Relaxed structures: In0.8125Ga0.1875As/In0.25Al0.1875Ga0.5625Sb on In0.8125Ga0.1875As(001)

Each layer is strained to the substrate's lattice, and an alloy is one quasirandom cell.

Bulk In0.25Al0.1875Ga0.5625Sb, strained in its (001) plane (3 Al, 9 Ga, 4 In and 16 Sb atoms), relaxed in r2SCAN+rVV10:
32
Lattice="8.4924 0 0 0 8.4924 0 0 0 12.8555" pbc="T T T"
Ga 4.257 4.269 0.76
Ga 8.483 4.268 0.762
In 4.265 8.48 0.786
In 8.475 8.48 0.781
Sb 2.111 4.327 2.294
Sb 6.385 4.25 2.354
Sb 2.121 8.396 2.509
Sb 6.373 0.011 2.582
In 2.099 2.181 4.047
Al 6.399 2.192 4.047
Ga 2.097 6.296 4.042
Al 6.39 6.313 4.034
Sb 4.235 6.263 5.562
Sb 4.33 2.229 5.657
Sb 0.006 6.347 5.66
Sb 8.415 2.13 5.755
In 4.251 8.465 7.248
Ga 4.249 4.274 7.256
Ga 8.488 4.265 7.264
Ga 8.489 8.462 7.271
Sb 2.124 4.248 8.804
Sb 6.366 4.264 8.802
Sb 2.045 8.491 8.925
Sb 6.451 8.472 8.928
Ga 2.108 2.17 10.424
Al 6.379 2.168 10.418
Ga 2.11 6.324 10.419
Ga 6.382 6.32 10.412
Sb 4.259 6.295 11.945
Sb 0.004 2.22 11.996
Sb 4.237 2.207 11.978
Sb 8.48 6.279 11.964

A superlattice of the two layers (5 Al, 24 As, 17 Ga, 26 In and 24 Sb atoms), relaxed in r2SCAN:
96
Lattice="8.4924 0 0 0 8.4924 0 0 0 37.2929" pbc="T T T"
In 4.278 8.444 0.73
Ga 4.282 4.302 0.773
In 8.463 4.295 0.782
In 8.452 8.429 0.781
As 2.228 4.258 2.142
As 2.143 8.485 2.241
As 6.271 4.368 2.262
As 6.337 8.363 2.362
In 2.17 2.159 3.721
In 6.329 2.151 3.724
In 2.162 6.336 3.741
Ga 6.323 6.331 3.772
As 8.399 6.353 5.129
As 0.005 2.126 5.193
As 4.249 2.218 5.319
As 4.332 6.272 5.256
Ga 4.267 4.257 6.713
In 8.481 4.257 6.703
In 4.261 8.476 6.719
In 8.476 8.471 6.707
As 6.274 4.243 8.15
As 2.225 4.256 8.123
As 2.131 8.487 8.237
As 6.361 0.002 8.264
In 2.167 2.161 9.738
In 6.333 2.159 9.746
In 2.166 6.335 9.728
In 6.33 6.333 9.736
As 8.489 2.126 11.232
As 0.003 6.362 11.204
As 4.246 6.281 11.331
As 4.259 2.214 11.358
In 8.477 4.259 12.743
Ga 4.261 4.264 12.753
In 4.261 8.479 12.795
In 8.471 8.474 12.765
As 2.222 4.248 14.136
As 6.273 4.329 14.204
As 2.115 0.006 14.293
As 6.371 8.397 14.364
In 2.146 2.185 15.748
In 6.348 2.174 15.735
In 2.141 6.316 15.74
Ga 6.346 6.305 15.701
As 8.371 6.255 17.128
As 4.366 6.275 17.186
As 4.253 2.225 17.314
As 8.487 2.236 17.255
Ga 8.452 4.286 18.622
In 8.445 8.456 18.62
Ga 4.29 4.289 18.67
In 4.296 8.46 18.681
Sb 2.1 4.352 20.144
Sb 6.398 4.254 20.267
Sb 2.106 8.376 20.345
Sb 6.39 0.008 20.48
In 2.091 2.178 21.871
Al 6.405 2.19 21.93
Ga 2.087 6.299 21.908
Al 6.396 6.315 21.925
Sb 4.227 6.266 23.427
Sb 4.315 2.229 23.506
Sb 0.01 6.349 23.536
Sb 8.429 2.129 23.616
Ga 0 4.262 25.125
Ga 4.243 4.272 25.113
Ga 0.001 8.465 25.134
In 4.246 8.47 25.105
Sb 2.121 4.25 26.664
Sb 6.367 4.262 26.655
Sb 2.043 0 26.785
Sb 6.451 8.472 26.781
Ga 2.1 2.171 28.276
Al 6.382 2.167 28.269
Ga 2.103 6.326 28.276
Ga 6.386 6.319 28.267
Sb 4.235 2.209 29.809
Sb 4.255 6.296 29.787
Sb 8.48 6.282 29.834
Sb 0.001 2.221 29.856
Ga 4.252 4.265 31.443
Ga 8.484 4.263 31.487
In 4.261 8.488 31.469
In 8.476 8.487 31.512
Sb 6.357 4.247 33.046
Sb 2.133 4.31 33.004
Sb 2.147 8.41 33.221
Sb 6.343 0.019 33.278
Al 6.344 2.199 34.744
Ga 2.149 6.293 34.73
Al 6.346 6.312 34.712
In 2.148 2.183 34.793
Sb 0.004 6.345 36.225
Sb 4.246 6.256 36.315
Sb 8.382 2.13 36.38
Sb 4.355 2.241 36.465
